Relaxed structures from a DFT study of interstitial Na in GaAl7N8 (Cm)

They can include metastable forms and reference structures, such as a clean host or a free molecule. Learned potentials proposed many of the starting structures, and made any amorphous part.

A periodic cell (Al28Ga4N32Na, charge -3), relaxed in DD-RSH-CAM:
65
Lattice="-5.0094 -6.2314 -5.3961 5.0094 -6.2314 5.3961 -5.0098 -6.2314 5.3975" pbc="T T T"
Ga -5.013 -6.24 -5.377
Al -4.936 -7.809 -2.755
N -4.434 -6.234 -1.9
Al -7.484 -9.352 -1.813
N -4.329 -9.274 -1.762
Al -2.448 -9.311 -1.77
Al -2.469 -6.208 -1.763
Al -2.461 -3.139 -1.773
N -6.921 -12.462 0.012
N -1.961 -12.463 0.047
N -6.963 -9.344 -0.03
Ga -5.053 -9.346 0.016
N -1.926 -9.344 0.038
Al -4.742 -6.234 0.019
N -1.926 -3.116 0.039
Al -5.008 -12.46 0.067
N -2.644 -6.236 0.099
N 0.585 -10.847 0.842
Al -7.567 -10.875 0.865
N -4.416 -10.892 0.884
Al -2.651 -7.868 0.93
Al -2.641 -4.605 0.928
N 0.598 -1.638 0.85
Al -2.517 -10.909 0.953
N -4.511 -7.839 1.01
N 0.755 -4.573 1.113
N 0.788 -7.998 1.204
Na -0.722 -6.281 1.375
N -6.958 -10.869 2.62
Al 0.079 -10.884 2.643
N -1.787 -14.094 2.684
N -6.924 -14.02 2.655
Al -4.963 -14.022 2.748
Al -4.995 -10.885 2.728
N -1.782 -10.83 2.689
N -1.846 -7.786 2.714
N -1.838 -4.687 2.702
Al -5.011 -7.788 2.77
Al 0.122 -4.574 2.812
Al 0.12 -7.918 2.859
N -3.971 -12.442 2.98
Al -2.256 -12.463 3.545
N -4.346 -15.611 3.58
N -4.345 -9.309 3.574
Al -2.477 -9.347 3.595
N -4.361 -6.231 3.577
Al -2.475 -6.234 3.62
N 0.671 -9.442 3.684
N 0.593 -6.234 3.66
Al 2.499 -6.231 3.652
Ga -5.023 -12.416 4.618
Al -5 -15.34 5.379
N -1.804 -12.469 5.404
Al -5.01 -9.576 5.36
N -1.961 -9.352 5.389
Ga -0.047 -9.356 5.448
Al -2.449 -14.009 6.346
Al -2.448 -10.936 6.336
Al -2.539 -7.808 6.283
N 0.594 -7.794 6.293
Al 2.491 -7.786 6.343
N 0.505 -10.868 6.421
N -1.867 -14.003 8.194
N -1.879 -10.914 8.185
Al -0.006 -10.905 8.174

A periodic cell (Al28Ga4N32Na, net moment 1 μB), relaxed in DD-RSH-CAM:
65
Lattice="-5.0094 -6.2314 -5.3961 5.0094 -6.2314 5.3961 -5.0098 -6.2314 5.3975" pbc="T T T"
Al -4.983 -7.75 -2.713
N -4.259 -9.25 -1.945
Al -2.341 -9.181 -1.902
N -4.386 -6.217 -1.785
Al -2.49 -6.195 -1.796
Al -2.464 -3.124 -1.792
Na -3.371 -10.846 -0.863
N -6.951 -12.453 0
Al -5.056 -12.416 0.028
N -1.927 -12.44 -0.005
Ga -5.138 -9.399 -0.035
N -1.873 -9.356 0.005
N -7.089 -9.302 0.008
Al -4.991 -6.243 0.016
N -1.962 -6.232 0.005
Ga -0.01 -6.217 0.037
N -1.894 -3.101 0.008
Al 0.014 -3.102 0.028
Al -7.521 -10.892 0.908
N 0.602 -10.867 0.944
N -4.405 -7.805 0.891
Al -2.509 -7.811 0.897
N 0.594 -7.802 0.948
Al -2.512 -4.663 0.89
N 0.601 -4.63 0.949
N 0.616 -1.557 0.906
N -4.268 -10.985 1.064
Al -2.359 -10.915 1.113
Al -4.94 -13.963 2.691
N -1.89 -14.002 2.71
N -6.822 -13.901 2.657
N -6.884 -10.893 2.703
Al 0.065 -10.887 2.75
Al -4.952 -7.82 2.68
N -1.902 -7.791 2.711
Al 0.005 -7.786 2.716
N -1.942 -4.652 2.679
Al -0.054 -4.624 2.729
Al -4.969 -10.908 2.756
N -1.813 -10.886 2.841
Al 2.61 -6.361 3.525
N -4.387 -6.233 3.538
N -4.438 -15.558 3.581
Al -2.532 -15.565 3.586
N -4.353 -12.454 3.624
N -4.388 -9.342 3.635
N 0.655 -9.326 3.579
N 0.652 -6.258 3.582
Al -2.491 -6.215 3.587
Al -2.467 -12.462 3.658
Al -2.494 -9.323 3.652
Al -4.973 -15.562 5.41
N -1.893 -12.453 5.447
N -1.946 -9.329 5.443
Ga 0.01 -9.328 5.413
Ga -4.988 -6.217 5.382
Al -2.534 -13.998 6.313
Al -2.511 -10.894 6.336
N 0.613 -10.933 6.309
Al -2.508 -7.758 6.299
Al 2.516 -7.768 6.298
N 0.628 -7.731 6.306
N -1.836 -14.083 8.066
N -1.877 -10.905 8.125
Al 0.021 -10.902 8.085

A periodic cell (Al28Ga4N32Na, charge -3, net moment 2 μB), relaxed in DD-RSH-CAM:
65
Lattice="-5.0094 -6.2314 -5.3961 5.0094 -6.2314 5.3961 -5.0098 -6.2314 5.3975" pbc="T T T"
Al -4.937 -7.782 -2.721
N -4.379 -6.233 -1.867
Al -2.457 -9.33 -1.765
Al -2.457 -3.136 -1.765
N -4.333 -9.246 -1.74
Al -2.362 -6.233 -1.719
N -6.917 -12.464 0.025
N -1.975 -12.465 0.037
Ga -0.02 -12.464 0.017
N -1.904 -9.351 0.043
N -6.992 -9.338 -0.005
Ga -5.076 -9.292 0.01
Al 0.02 -9.249 0.033
Al -4.715 -6.233 0.038
Al 0.021 -3.217 0.033
N -1.904 -3.116 0.043
Al -5.002 -12.465 0.056
N -2.564 -6.233 0.129
N -4.433 -10.85 0.82
Al -7.539 -10.89 0.898
N 0.606 -10.879 0.877
N 0.606 -1.587 0.877
Al -2.544 -10.929 0.967
Al -2.622 -7.868 0.956
N -4.473 -7.833 1.031
Al -2.622 -4.598 0.956
N 0.709 -8.009 1.17
N 0.71 -4.457 1.171
Na -0.66 -6.232 1.288
Al -4.99 -14.036 2.643
Al -4.99 -10.894 2.643
N -1.796 -14.089 2.704
N -6.913 -14.048 2.659
N -3.971 -12.465 2.707
N -6.913 -10.881 2.659
Al 0.072 -10.916 2.676
N -1.796 -10.84 2.704
N -1.865 -7.794 2.739
N -1.865 -4.672 2.739
Al 0.082 -7.92 2.849
Al -5.038 -7.788 2.766
Al 0.082 -4.546 2.849
N -4.399 -15.597 3.596
Al -2.511 -15.562 3.608
Al -2.332 -12.465 3.585
Al -2.511 -9.367 3.608
N -4.399 -9.332 3.596
N -4.377 -6.233 3.583
Al -2.484 -6.233 3.629
N 0.575 -6.233 3.641
Al 2.479 -6.234 3.637
N 0.676 -9.451 3.656
Ga -4.709 -12.466 4.568
N -1.72 -12.465 5.441
N -1.982 -9.36 5.391
Ga -0.067 -9.405 5.406
N 0.576 -7.847 6.216
Al -2.507 -13.982 6.315
Al -2.507 -10.947 6.315
Al -2.53 -7.808 6.294
N 0.536 -10.864 6.427
Al 2.465 -7.769 6.364
N -1.9 -14.008 8.17
N -1.9 -10.922 8.171
Al -0.029 -10.909 8.162
